Relaxed crystal structures

InAlTe2 (Pmn21), relaxed in r2SCAN+rVV10:
{"group": "Pmn2_1", "cell": {"a": 4.276, "b": 5.013, "c": 11.317}, "sites": [["In", "2a", 0, 0.8362, 0.107], ["Al", "2a", 0, 0.625, 0.8836], ["Te", "2a", 0, 0.6967, 0.3557], ["Te", "2a", 0, 0.7934, 0.6619]]}

InGaSe2 (Pmn21), relaxed in r2SCAN+rVV10:
{"group": "Pmn2_1", "cell": {"a": 3.957, "b": 4.724, "c": 10.545}, "sites": [["In", "2a", 0, 0.8504, 0.111], ["Ga", "2a", 0, 0.6232, 0.8804], ["Se", "2a", 0, 0.6949, 0.354], ["Se", "2a", 0, 0.784, 0.6602]]}
